Relaxed structures: I4/m Hf5Te4(110) on P-3m1 La2O2S(0001)

4 cells of Hf5Te4(110) on 8 of La2O2S(0001), with [1-11] along [11-20]; the film is strained by +4.1% and −4.4% in the plane and +0.6% along its normal. The learned potential PET-MAD placed the film on the substrate, for up to three pairs of terminations. DFT then relaxed up to 6 Å on each side of the interface, with the rest of the substrate held and the rest of the film rigid, and the same atoms of each slab alone.

The interface (40 Hf, 48 La, 48 O, 24 S and 32 Te atoms), relaxed in r2SCAN+rVV10:
192
Lattice="-8.0848 0 0 4.0424 -14.0033 0 0 0 48" pbc="T T F"
O -4.048 -11.673 7.026
O -0.005 -11.673 7.026
O -2.027 -8.172 7.026
O 2.016 -8.172 7.026
O -4.048 -4.671 7.026
O -0.005 -4.671 7.026
O -6.069 -1.171 7.026
O -2.026 -1.171 7.026
La -2.027 -12.839 7.595
La 2.015 -12.839 7.595
La -4.048 -9.338 7.595
La -0.006 -9.338 7.595
La -6.07 -5.838 7.595
La -2.027 -5.838 7.595
La -4.049 -2.337 7.595
La -0.006 -2.337 7.595
S -2.026 -10.502 9.562
S 2.016 -10.502 9.562
S -4.047 -7.001 9.562
S -0.005 -7.001 9.562
S -6.069 -3.5 9.562
S -2.026 -3.5 9.562
S -4.047 0.001 9.562
S -0.005 0.001 9.562
La -4.049 -11.672 11.519
La -0.007 -11.672 11.519
La -2.028 -8.172 11.519
La 2.014 -8.172 11.519
La -4.049 -4.671 11.519
La -0.007 -4.671 11.519
La -6.071 -1.17 11.519
La -2.028 -1.17 11.519
O -2.021 -12.836 12.151
O 2.021 -12.836 12.151
O -4.042 -9.336 12.151
O 0 -9.336 12.151
O -6.064 -5.835 12.151
O -2.021 -5.835 12.151
O -4.042 -2.334 12.151
O 0 -2.334 12.151
O -4.042 -11.669 13.932
O 0 -11.669 13.932
O -2.021 -8.169 13.932
O 2.021 -8.169 13.932
O -4.042 -4.668 13.932
O 0 -4.668 13.932
O -6.064 -1.167 13.932
O -2.021 -1.167 13.932
La -2.021 -12.836 14.566
La 2.021 -12.836 14.566
La -4.042 -9.336 14.566
La 0 -9.336 14.566
La -6.064 -5.835 14.566
La -2.021 -5.835 14.566
La -4.042 -2.334 14.566
La 0 -2.334 14.566
S -2.021 -10.502 16.507
S 2.021 -10.502 16.507
S -4.042 -7.002 16.507
S 0 -7.002 16.507
S -6.064 -3.501 16.507
S -2.021 -3.501 16.507
S -4.042 0 16.507
S 0 0 16.507
La -4.042 -11.669 18.448
La 0 -11.669 18.448
La -2.021 -8.169 18.448
La 2.021 -8.169 18.448
La -4.042 -4.668 18.448
La 0 -4.668 18.448
La -6.064 -1.167 18.448
La -2.021 -1.167 18.448
O -2.021 -12.836 19.083
O 2.021 -12.836 19.083
O -4.042 -9.336 19.083
O 0 -9.336 19.083
O -6.064 -5.835 19.083
O -2.021 -5.835 19.083
O -4.042 -2.334 19.083
O 0 -2.334 19.083
O -4.042 -11.669 20.863
O 0 -11.669 20.863
O -2.021 -8.169 20.863
O 2.021 -8.169 20.863
O -4.042 -4.668 20.863
O 0 -4.668 20.863
O -6.064 -1.167 20.863
O -2.021 -1.167 20.863
La -2.033 -12.839 21.494
La 2.007 -12.823 21.508
La -4.037 -9.337 21.494
La 0.003 -9.338 21.492
La -6.057 -5.833 21.491
La -2.017 -5.835 21.49
La -4.056 -2.321 21.504
La -0.002 -2.337 21.492
S -2.018 -10.554 23.383
S 2.049 -10.41 23.444
S 0.025 -6.968 23.403
S -6.092 -3.486 23.428
S -0.007 -0.06 23.436
S -0.15 -13.941 23.494
S -3.986 -7.027 23.504
S -2.018 -3.525 23.468
La -4.098 -11.729 25.291
La -1.877 -8.235 25.312
La -2.177 -1.092 25.31
La 1.973 -8.007 25.388
La 0.045 -4.683 25.369
La -4.061 -4.629 25.406
La 0.032 -11.496 25.5
La -6.152 -1.265 25.477
O 1.887 -12.786 25.641
O 0.175 -9.25 25.746
O -4.154 -2.317 25.75
O -6.053 -5.734 25.756
O -1.682 -6.011 26.242
O -0.122 -2.442 26.298
O -2.513 -10.214 26.427
O -2.895 -13.297 26.512
Te -4.295 -7.382 28.199
Te 2.851 -10.903 28.267
Hf -1.618 -6.329 28.309
Hf -2.518 -9.632 28.364
Te -3.041 -3.819 28.379
Hf -0.389 -2.523 28.356
Hf -3.484 -13.265 28.475
Te -2.205 -0.346 28.453
Te -0.9 -11.946 29.047
Te 0.042 -8.458 29.05
Te 0.966 -4.967 28.959
Te -5.889 -1.503 29.086
Hf -5.48 -8.937 30.4
Hf -4.515 -5.471 30.373
Hf 1.622 -12.369 30.461
Hf -3.443 -1.969 30.491
Hf -3.46 -11.268 30.848
Hf -2.505 -7.817 30.867
Hf -1.456 -4.364 30.859
Hf -0.428 -0.811 30.909
Hf -1.492 -13.656 31.295
Hf -0.484 -10.184 31.312
Hf 0.502 -6.671 31.292
Hf -6.574 -3.227 31.279
Te -5.011 -7.156 32.634
Te -4.012 -3.696 32.643
Te 2.084 -10.636 32.677
Te -2.985 -0.148 32.659
Hf 3.653 -12.944 33.312
Hf -3.421 -9.444 33.312
Hf -2.411 -5.943 33.312
Hf -1.4 -2.442 33.312
Te -1.737 -11.763 33.406
Te -0.726 -8.263 33.406
Te 0.285 -4.762 33.406
Te -6.79 -1.261 33.406
Te 2.331 -12.612 35.875
Te -4.743 -9.111 35.875
Te -3.732 -5.61 35.875
Te -2.722 -2.109 35.875
Hf -3.064 -11.434 35.969
Hf -2.053 -7.933 35.969
Hf -1.043 -4.433 35.969
Hf -0.032 -0.932 35.969
Te -1.491 -13.727 36.666
Te -0.481 -10.226 36.666
Te 0.53 -6.726 36.666
Te -6.544 -3.225 36.666
Hf 2.112 -10.679 37.997
Hf -4.962 -7.178 37.997
Hf -3.952 -3.678 37.997
Hf -2.941 -0.177 37.997
Hf -4.008 -13.064 38.362
Hf -2.997 -9.563 38.362
Hf -1.987 -6.062 38.362
Hf -0.976 -2.562 38.362
Hf -1.036 -11.952 38.914
Hf -0.025 -8.451 38.914
Hf 0.986 -4.951 38.914
Hf -6.088 -1.45 38.914
Te 1.491 -12.382 40.282
Te 2.501 -8.881 40.282
Te -4.573 -5.381 40.282
Te -3.562 -1.88 40.282
Hf -3.975 -11.19 40.569
Hf -2.964 -7.69 40.569
Hf -1.954 -4.189 40.569
Hf -0.943 -0.688 40.569
Te -2.372 -13.501 41.005
Te -1.361 -10.001 41.005
Te -0.351 -6.5 41.005
Te 0.66 -2.999 41.005

The strained slab of I4/m Hf5Te4(110) alone (40 Hf and 32 Te atoms), relaxed in r2SCAN+rVV10:
72
Lattice="-8.0848 0 0 4.0424 -14.0033 0 0 0 25.92" pbc="T T F"
Te 2.88 -10.851 6.599
Te -4.195 -7.351 6.599
Te -3.184 -3.85 6.599
Te -2.173 -0.349 6.599
Hf -3.598 -13.152 7.008
Hf -2.587 -9.652 7.008
Hf -1.576 -6.151 7.008
Hf -0.566 -2.65 7.008
Te -0.982 -11.953 7.329
Te 0.028 -8.452 7.329
Te 1.039 -4.951 7.329
Te -6.035 -1.45 7.329
Hf 1.511 -12.408 8.698
Hf 2.521 -8.908 8.698
Hf -4.553 -5.407 8.698
Hf -3.542 -1.906 8.698
Hf -3.544 -11.279 9.233
Hf -2.534 -7.778 9.233
Hf -1.523 -4.277 9.233
Hf -0.512 -0.776 9.233
Hf -1.554 -13.653 9.6
Hf -0.543 -10.152 9.6
Hf 0.467 -6.651 9.6
Hf -6.607 -3.15 9.6
Te 2.015 -10.629 10.93
Te -5.059 -7.128 10.93
Te -4.048 -3.627 10.93
Te -3.038 -0.126 10.93
Hf 3.587 -12.912 11.636
Hf -3.487 -9.412 11.636
Hf -2.477 -5.911 11.636
Hf -1.466 -2.41 11.636
Te -1.803 -11.732 11.73
Te -0.792 -8.231 11.73
Te 0.218 -4.73 11.73
Te -6.856 -1.229 11.73
Te 2.265 -12.58 14.199
Te -4.809 -9.079 14.199
Te -3.799 -5.578 14.199
Te -2.788 -2.077 14.199
Hf -3.13 -11.402 14.293
Hf -2.119 -7.901 14.293
Hf -1.109 -4.401 14.293
Hf -0.098 -0.9 14.293
Te -1.557 -13.695 14.99
Te -0.547 -10.195 14.99
Te 0.464 -6.694 14.99
Te -6.61 -3.193 14.99
Hf 2.046 -10.647 16.321
Hf -5.028 -7.146 16.321
Hf -4.018 -3.646 16.321
Hf -3.007 -0.145 16.321
Hf -4.074 -13.032 16.686
Hf -3.063 -9.532 16.686
Hf -2.053 -6.031 16.686
Hf -1.042 -2.53 16.686
Hf -1.102 -11.921 17.238
Hf -0.091 -8.42 17.238
Hf 0.919 -4.919 17.238
Hf -6.155 -1.418 17.238
Te 1.424 -12.35 18.605
Te 2.435 -8.85 18.605
Te -4.639 -5.349 18.605
Te -3.629 -1.848 18.605
Hf -4.041 -11.159 18.893
Hf -3.03 -7.658 18.893
Hf -2.02 -4.157 18.893
Hf -1.009 -0.656 18.893
Te -2.438 -13.47 19.329
Te -1.428 -9.969 19.329
Te -0.417 -6.468 19.329
Te 0.594 -2.967 19.329
